Relaxed structures: amorphous Ta70Ti23Si7 oxide

A learned potential made each cell by melting and quenching, and DFT then relaxed it at 0 K.

A cell of the glass, with its volume free (O68Si2Ta20Ti7), relaxed in r2SCAN+rVV10:
97
Lattice="10.8451 0 0 0 10.8451 0 0 0 10.8451" pbc="T T T"
O 1.937 2.688 0.194
O 5.129 5.49 0.231
O 10.75 6.075 0.471
Ta 0.741 4.115 0.552
O 8.24 1.62 0.721
Ta 6.423 10.835 0.826
Si 7.142 2.871 0.956
O 4.082 7.401 1.015
O 7.062 7.546 1.21
O 5.052 9.737 1.263
Ta 3.396 5.579 1.464
O 3.745 1.312 1.564
O 10.226 3.452 1.576
O 2.219 10.265 1.619
O 6.059 1.92 1.727
O 4.004 3.857 1.758
O 10.252 0.416 1.95
O 7.65 4.025 1.911
O 1.597 7.879 1.938
Ti 3.427 8.943 1.914
Ta 0.444 9.674 1.882
O 9.862 8.215 2.024
O 1.526 5.098 2.134
Si 8.771 0.922 2.164
Ti 0.249 6.662 2.293
O 7.673 10.571 2.29
Ti 8.19 7.332 2.626
O 9.228 5.816 2.714
Ta 4.309 2.396 3.124
Ta 9.101 3.869 3.283
O 3.675 6.166 3.266
O 8.707 1.988 3.361
O 3.811 8.742 3.584
O 6.663 6.283 3.652
O 0.68 9.935 3.792
O 5.437 3.651 4.039
O 5.022 0.96 4.127
O 2.66 2.614 4.07
O 0.157 6.8 4.114
O 10.821 3.739 4.189
O 8.206 8.275 4.239
O 8.041 4.204 4.837
Ta 6.329 5.066 4.949
Ta 3.617 7.208 4.856
O 2.08 8.282 5.304
Ta 1.184 2.889 5.376
O 2.109 5.883 5.41
O 5.295 7.976 5.393
O 3.09 10.752 5.474
Ta 1.302 10.106 5.559
O 0.692 1.121 5.658
Ta 7.083 8.288 5.717
O 6.638 10.129 5.654
O 4.53 5.518 5.766
Ta 4.974 0.212 5.916
Ta 0.456 7.031 5.923
O 10.747 8.818 6.199
O 7.085 6.309 6.415
O 9.64 6.342 6.5
O 2.487 3.515 6.678
O 10.703 3.346 6.807
O 5.355 1.686 6.976
Ti 2.985 5.218 6.956
O 3.439 7.467 7.149
O 4.485 9.991 7.468
O 7.823 8.395 7.554
O 1.233 6.072 7.693
O 1.73 9.936 7.675
O 6.31 3.819 7.818
Ta 8.413 6.326 7.993
O 7.033 0.139 8.091
Ti 10.02 3.13 8.397
O 8.814 4.636 8.446
Ta 3.407 8.781 8.392
O 9.848 10.263 8.413
O 8.392 2.156 8.46
O 3.979 5.417 8.495
Ta 6.537 1.97 8.573
Ti 8.141 9.816 8.735
O 9.852 7.13 9.049
O 0.251 1.671 9.1
Ta 0.696 10.725 9.158
Ta 5.472 4.688 9.281
O 6.725 6.304 9.303
O 4.34 3.042 9.543
O 0.225 4.347 9.54
Ta 0.775 6.49 9.545
O 1.863 8.022 9.516
O 4.823 8.336 9.589
O 2.698 0.243 9.75
O 5.6 0.952 10.126
O 6.764 3.326 10.283
O 7.473 9.795 10.462
Ta 3.5 1.695 10.613
O 2.273 5.515 10.644
Ti 5.732 7.285 10.817
O 0.273 9.882 10.767

A cell of the glass, with its volume free (O73Si2Ta22Ti7), relaxed in r2SCAN+rVV10:
104
Lattice="10.9617 0 0 0 10.9617 0 0 0 10.9617" pbc="T T T"
Ta 9.314 2.722 0.033
O 1.423 5.536 0.029
O 9.357 10.141 0.014
O 6.193 2.836 0.063
Ta 1.599 3.665 0.072
O 5.051 7.718 0.199
O 3.599 3.865 0.284
O 0.156 8.136 0.358
O 6.183 5.581 0.486
Ta 1.804 7.31 0.623
Ta 4.459 2.225 0.658
O 0.154 2.379 0.737
Ti 5.025 9.451 0.814
Ta 2.224 10.883 0.955
O 2.744 9.018 1.063
O 2.422 1.928 1.16
O 4.096 0.194 1.271
O 8.408 3.761 1.345
O 6.63 10.375 1.267
O 8.916 1.379 1.51
O 8.445 8.383 1.54
Ta 8.432 10.416 1.628
O 3.295 6.428 1.703
Ta 5.275 6.758 1.84
O 1.59 4.009 2.178
O 0.886 0.241 2.303
O 5.132 8.493 2.51
O 4.768 2.28 2.601
Ti 0.731 2.373 2.636
O 1.075 6.629 2.576
O 6.944 6.528 2.926
O 10.248 3.268 2.961
Ta 8.33 2.78 3.064
O 4.632 5.187 3.108
O 9.494 10.195 3.244
Ta 2.619 5.356 3.305
O 7.395 1.035 3.379
O 6.786 3.755 3.495
Ti 0.114 10.489 3.928
Ta 4.948 3.439 4.021
O 0.991 8.9 3.986
O 9.43 7.197 4.088
O 3.025 3.696 4.247
O 7.327 9.074 4.213
O 0.158 1.418 4.331
Ta 0.283 7.17 4.271
Ta 7.467 7.112 4.578
Ta 6.698 10.753 4.645
O 3.012 6.626 4.657
O 0.79 5.319 4.802
O 8.809 3.159 4.924
O 4.891 10.525 5.037
O 5.631 7.252 5.216
O 2.267 0.702 5.374
O 5.282 2.088 5.405
O 7.685 5.455 5.587
O 10.61 10.305 5.89
O 4.879 4.625 6.002
O 7.608 0.31 6.114
Ti 3.86 0.733 6.06
Si 8.349 4.079 6.179
Ta 0.462 1.39 6.296
Ta 4.244 6.579 6.293
O 0.236 7.468 6.25
O 1.027 3.191 6.518
O 8.256 8.02 6.515
Ti 0.732 4.931 6.633
O 3.186 8.058 7.021
O 9.72 1.755 7.066
O 7.324 3.13 7.103
Ti 5.278 3.233 7.143
O 9.629 4.639 7.102
O 2.42 5.694 7.065
Ta 9.994 8.925 7.146
O 3.721 2.257 7.323
O 3.913 10.78 7.744
O 1.282 0.662 7.761
O 5.45 6.805 7.777
O 6.173 9.331 7.753
Ta 8.186 1.01 7.92
Ta 1.727 7.434 8.04
O 8.95 10.235 8.087
Ta 7.136 7.713 8.159
O 6.264 0.904 8.324
O 0.557 8.927 8.285
O 0.403 5.903 8.391
Si 5.338 10.497 8.526
O 9.365 7.551 8.629
O 5.205 4.142 8.731
Ti 2.68 1.282 8.84
O 7.539 5.817 8.769
Ta 9.551 5.447 9.121
O 1.948 2.867 9.366
O 8.72 1.443 9.694
O 8.313 3.884 9.696
O 2.442 7.503 9.747
O 4.144 1.471 9.925
O 7.417 8.286 9.935
O 10.606 3.961 10.038
Ta 6.498 4.474 10.045
O 5.064 10.025 10.016
O 1.839 0.093 10.156
O 9.36 6.222 10.814
Ta 9.169 8.172 10.825

A cell of the glass, with its volume free (O68Si2Ta20Ti7), relaxed in r2SCAN+rVV10:
97
Lattice="10.7759 0 0 0 10.7759 0 0 0 10.7759" pbc="T T T"
O 7.673 2.069 0.349
Ti 5.137 5.736 0.367
O 1.316 9.833 0.448
O 1.659 3.104 0.58
O 6.422 4.353 0.598
O 10.118 0.924 0.831
Ta 3.422 2.715 0.912
Ta 0.071 4.365 0.888
Ta 0.9 7.415 0.867
O 8.824 4.224 1.23
O 3.561 0.865 1.277
O 4.066 4.54 1.393
O 4.957 7.154 1.433
O 7.949 8.367 1.364
Ti 7.285 3.104 1.805
O 0.001 6.066 1.838
O 2.465 7.548 1.914
O 6.27 10.275 1.901
Ta 0.375 10.563 1.929
O 5.364 2.479 2.209
Ti 4.883 0.482 2.484
O 0.212 8.656 2.486
O 0.171 3.51 2.621
O 1.42 0.925 2.932
O 2.867 3.038 2.973
Ta 3.996 7.709 3.019
Ta 7.333 8.998 3.104
O 3.75 9.669 3.187
O 9.658 10.532 3.242
O 8.053 2.209 3.25
O 6.416 4.526 3.408
Ta 4.445 4.052 3.478
O 3.881 5.829 3.646
O 5.909 7.977 3.59
Ta 1.095 2.625 3.991
O 8.738 8.212 4.091
O 4.585 0.93 4.229
O 7.237 10.466 4.35
Ta 8.634 0.952 4.539
Ta 10.52 8.849 4.53
O 8.601 5.498 4.611
O 1.472 9.694 4.665
Si 7.047 5.1 4.814
O 10.417 1.821 4.904
Ta 3.135 10.67 4.948
O 3.594 7.883 5.017
O 0.188 7.151 5.205
O 4.128 3.633 5.254
O 1.357 4.038 5.296
O 2.338 1.638 5.355
O 5.98 6.115 5.496
O 9.823 10.218 5.82
O 7.016 3.905 5.889
Ti 9.895 5.751 5.869
O 8.042 1.542 6.205
Ta 4.44 6.893 6.313
O 3.903 10.161 6.525
Ta 2.685 3.371 6.631
O 9.63 4.053 6.84
O 3.345 5.338 6.972
O 8.943 6.667 7.011
Ti 10.658 0.662 7.167
O 5.534 8.148 7.196
O 0.869 2.329 7.355
Ta 7.83 3.113 7.357
O 1.288 10.499 7.355
O 3.816 2.166 7.522
O 3.246 7.603 7.835
O 0.282 8.314 7.914
O 0.4 5.748 8.071
O 6.291 2.568 8.268
Ti 0.096 3.747 8.292
Ta 4.481 9.411 8.285
O 9.158 1.956 8.357
O 2.025 4.056 8.449
O 5.31 0.299 8.666
Si 4.911 1.86 8.662
Ta 9.787 7.166 8.708
O 7.88 4.467 8.778
Ta 2.427 6.058 8.823
O 8.148 8.143 8.896
O 10.45 0.072 9.101
Ta 1.108 9.493 9.21
O 2.932 9.991 9.176
O 4.047 5.661 9.673
O 1.954 7.686 9.884
O 5.397 8.788 9.903
O 4.321 2.498 10.027
O 10.309 3.39 10.006
Ta 8.97 1.117 10.119
O 7.886 10.403 10.112
O 9.581 5.947 10.217
O 10.416 8.315 10.331
Ti 7.946 5.067 10.443
O 6.821 6.564 10.432
Ta 7.177 8.596 10.421
O 1.379 5.595 10.682

A cell of the glass, with its volume free (O73Si2Ta22Ti7), relaxed in r2SCAN+rVV10:
104
Lattice="11.4936 0 0 0 11.4936 0 0 0 11.4936" pbc="T T T"
O 6.693 1.25 0.098
Ti 0.699 6.475 0.078
O 6.881 4.686 0.217
Ta 2.067 1.337 0.295
O 9.053 7.718 0.336
O 8.342 10.287 0.271
Ti 8.247 5.959 0.377
O 3.896 1.328 0.547
Ta 10.459 3.654 0.572
Ta 5.279 5.506 0.717
O 0.694 8.214 0.729
O 0.475 4.823 0.811
O 0.245 2.082 0.94
O 4.122 7.212 0.945
Ta 8.496 0.792 1.002
O 6.024 9.368 1.033
O 0.932 11.105 1.082
O 6.904 6.942 1.303
Ta 7.825 8.747 1.297
O 9.119 2.52 1.427
O 9.461 5.106 1.371
Ta 5.536 1.158 1.656
O 5.504 3.01 1.855
Ta 4.393 8.846 1.882
O 9.896 0.107 2.248
O 4.43 10.984 2.269
O 7.156 0.42 2.384
O 2.197 1.163 2.376
Ta 0.082 0.841 2.62
O 4.95 5.365 2.659
O 2.648 9.245 2.718
O 8.653 8.912 3.007
Ta 2.749 11.006 3.311
Ti 4.575 3.494 3.446
O 5.09 8.012 3.384
O 2.793 3.479 3.496
O 0.023 2.337 3.7
O 5.117 1.661 3.915
O 0.861 11.09 3.885
O 11.483 7.912 4.025
O 0.601 5.017 4.101
O 2.955 6.675 4.08
Ta 4.965 6.303 4.524
Ta 9.836 8.697 4.482
Ta 1.245 6.593 4.688
Ta 1.443 3.253 4.903
O 5.098 4.38 4.905
O 3.503 10.948 5.012
O 6.744 6.551 5.066
O 9.012 4.7 5.218
O 7.704 2.437 5.329
O 6.962 11.166 5.305
Ta 6.284 1.259 5.483
O 2.141 1.629 5.615
O 9.09 7.528 5.595
O 10.23 10.094 5.609
O 9.849 1.089 5.792
Ta 9.546 2.967 5.97
O 11.367 3.38 6.052
O 2.386 4.418 6.076
Ti 8.104 5.899 6.136
O 4.313 6.419 6.335
O 1.867 9.41 6.497
Ta 2.237 11.346 6.464
O 1.357 6.682 6.58
Si 10.412 11.352 6.633
O 0.456 0.099 7.028
Ti 3.005 5.639 7.324
O 5.818 1.398 7.38
O 7.192 4.929 7.478
O 9.389 6.039 7.715
O 9.331 3.15 7.783
Ti 1.399 8.284 7.808
O 11.068 8.236 7.977
O 9.699 11.085 8.034
O 3.245 11.435 7.966
O 2.813 7.149 8.493
O 3.223 4.562 8.795
Ta 8.299 4.334 8.902
Ta 9.757 7.341 9.031
O 4.475 8.975 9.14
O 7.399 0.014 9.247
Ta 6.051 1.405 9.265
O 8.623 8.819 9.301
O 1.738 9.215 9.416
O 7.242 2.95 9.49
O 4.604 2.581 9.645
Ti 3.61 10.499 9.599
Ta 9.014 10.71 9.746
O 4.957 0.002 10.035
O 8.346 6.013 9.955
Si 3.462 3.62 10.084
O 11.048 6.602 10.175
Ta 3.735 7.621 10.282
O 9.83 3.857 10.368
O 5.227 6.514 10.424
O 10.822 9.983 10.449
O 2.054 11.48 10.454
O 2.117 2.821 10.581
O 9.439 0.795 10.805
O 2.256 6.457 10.8
Ta 0.983 9.768 11.178
O 3.983 4.391 11.439
O 3.275 9.293 11.397

A cell of the glass, with its volume free (O73Si2Ta22Ti7), relaxed in r2SCAN+rVV10:
104
Lattice="11.162 0 0 0 11.162 0 0 0 11.162" pbc="T T T"
O 8.779 3.997 0.093
O 3.507 5.126 0.102
O 0.723 0.988 0.368
O 7.723 8.548 0.415
Ti 1.883 5.817 0.501
Ti 5.628 8.192 0.53
O 6.019 10.171 0.509
O 3.213 0.192 0.656
Ta 2.44 9.303 0.968
O 5.987 3.963 1.067
O 9.389 10.33 1.238
O 2.037 7.538 1.263
Ta 2.211 1.757 1.43
O 3.89 2.894 1.762
Ta 7.932 4.225 1.789
O 0.857 9.984 1.827
Ta 7.411 10.281 1.915
O 8.906 5.801 2.035
O 5.16 7.345 2.022
O 0.685 2.719 2.068
O 6.189 0.594 2.234
O 1.542 5.217 2.23
Si 10.544 9.858 2.406
O 10.133 8.278 2.494
O 9.296 3.199 2.631
O 3.442 9.758 2.62
Ti 5.154 3.855 2.869
O 6.816 8.925 2.936
O 6.491 5.366 3.006
O 6.877 2.978 3.168
O 2.457 1.194 3.325
O 8.109 0.125 3.506
O 3.883 5.032 3.469
Ta 10.944 3.306 3.605
Ta 9.679 6.768 3.57
Si 2.284 5.096 3.654
Ta 6.045 7.106 3.759
O 10.482 10.692 3.776
Ta 6.418 1.259 4.013
O 10.469 5.073 4.111
O 7.988 7 4.197
O 4.714 2.46 4.257
O 1.737 3.673 4.296
O 4.297 8.091 4.464
Ta 3.55 9.87 4.47
O 1.846 6.326 4.598
O 10.553 1.97 4.845
O 5.411 10.941 4.77
Ti 2.988 1.978 4.91
O 1.828 9.235 4.941
O 10.65 7.631 4.998
Ta 9.348 0.425 5.122
O 5.344 6.096 5.338
O 7.742 1.482 5.396
O 6.419 8.32 5.496
Ti 1.161 7.65 5.587
O 3.248 0.318 5.691
O 8.936 9.751 5.706
Ta 4.722 7.439 6.481
O 2.315 2.563 6.568
O 4.248 9.394 6.563
O 2.742 7.438 6.741
Ta 7.792 8.712 6.721
O 5.124 1.814 6.782
O 8.849 7.065 6.789
Ta 5.06 11.047 7.046
O 9.598 0.661 7.089
O 6.376 4.645 7.333
O 6.842 10.453 7.255
O 0.42 7.011 7.552
O 6.216 7.647 7.8
Ta 5.778 3.079 8.062
O 4.245 6.205 8.124
Ti 2.195 2.638 8.327
O 1.809 4.555 8.272
Ta 2.22 6.31 8.3
O 7.236 1.98 8.415
Ta 9.761 6.833 8.436
O 2.188 0.758 8.616
O 8.647 8.691 8.574
Ta 8.665 0.774 8.747
O 10.125 4.922 8.703
O 3.99 3.072 8.896
Ta 6.235 6.001 8.931
O 4.712 10.958 8.874
O 0.47 2.454 9.237
O 8.041 6.172 9.197
O 10.288 10.647 9.48
Ta 0.838 0.286 9.836
O 5.889 4.22 9.76
O 9.382 1.965 9.916
O 7.831 10.693 9.919
O 1.891 6.857 9.987
Ta 10.37 3.727 10.103
O 10.221 7.741 10.125
Ta 9.054 9.246 10.429
O 1.569 9.827 10.421
O 5.727 6.846 10.515
Ti 4.733 11.119 10.74
O 5.264 1.647 10.782
O 2.619 2.668 10.914
Ta 4.438 3.447 11.002
O 4.061 8.971 11.046
O 0.435 4.716 11.065

A cell of the glass, with its volume free (O68Si2Ta20Ti7), relaxed in r2SCAN+rVV10:
97
Lattice="10.7975 0 0 0 10.7975 0 0 0 10.7975" pbc="T T T"
Ta 1.264 6.629 0.128
O 10.044 7.145 0.077
O 3.289 10.075 0.097
O 7.198 0.334 0.428
O 9.958 10.315 0.647
O 2.096 1.854 0.764
O 2.346 4.749 0.881
O 2.959 7.198 0.907
Ta 4.137 8.643 0.89
Ta 4.35 3.983 1.111
O 6.054 8.76 1.167
O 8.706 2.355 1.351
O 8.445 5.14 1.398
Si 6.738 10.157 1.634
O 5.429 5.391 1.67
O 0.295 3.272 1.888
O 5.376 2.659 1.975
O 0.848 6.305 2.14
O 3.134 3.356 2.511
O 8.048 9.8 2.478
O 5.622 0.078 2.567
Ti 1.946 1.673 2.643
Ta 9.913 10.169 2.617
O 0.54 0.61 2.732
Ta 9.129 3.572 2.718
O 10.75 8.536 2.724
Ta 1.577 4.563 2.815
O 3.845 8.803 2.831
Ti 6.914 5.814 2.913
O 8.431 6.938 3.332
O 3.273 0.667 3.376
O 7.465 4.253 3.534
Ta 10.263 6.835 3.485
O 10.401 4.874 3.604
Ta 5.222 1.626 3.676
O 9.398 2.346 4.058
O 1.53 2.936 4.154
O 5.926 6.575 4.237
O 2.428 5.231 4.345
Ti 3.694 9.721 4.324
O 6.929 1.551 4.352
O 9.495 10.519 4.453
O 4.336 3.048 4.753
O 0.216 7.132 5.162
O 2.32 8.915 5.175
O 4.703 0.397 5.274
Ta 8.608 1.137 5.393
O 5.158 8.882 5.503
Ta 2.759 3.657 5.596
Si 5.35 7.228 5.611
O 3.844 6.72 5.885
O 9.054 5.339 6.011
Ta 2.075 7.369 6.364
O 7.463 10.687 6.422
O 1.85 2.218 6.543
O 8.198 2.656 6.483
O 10.113 0.911 6.731
O 8.811 8.405 6.679
O 2.14 5.161 6.846
Ti 9.747 6.896 6.83
O 6.268 6.895 6.899
Ta 5.493 10.494 6.925
O 3.961 3.53 7.304
Ta 8.71 4.179 7.45
O 5.765 1.498 7.596
O 0.533 7.18 7.554
O 10.427 3.424 7.658
Ta 0.573 1.755 7.826
O 6.747 4.294 7.833
O 2.678 8.338 7.793
Ta 8.42 9.72 8.037
O 6.395 9.13 8.073
O 4.053 10.388 8.083
O 9.129 6.001 8.421
Ta 5.493 3.12 8.458
Ti 2.987 4.794 8.496
O 4.577 5.814 8.604
O 10.267 9.728 8.561
O 1.609 0.333 8.709
O 8.278 0.732 8.807
Ta 5.884 7.154 8.801
O 1.833 3.269 9.092
Ti 2.637 9.735 9.106
O 2.021 6.03 9.353
O 8.61 3.791 9.635
O 8.318 8.737 9.657
O 4.654 8.115 9.839
O 10.427 1.919 9.891
O 6.482 2.53 10.016
O 4.27 3.72 9.993
O 7.075 6.316 10.002
O 1.233 8.473 10.208
Ti 10.135 9.009 10.213
Ta 8.143 1.754 10.36
Ta 8.874 5.561 10.366
O 0.024 4.882 10.611
Ta 0.884 3.047 10.711
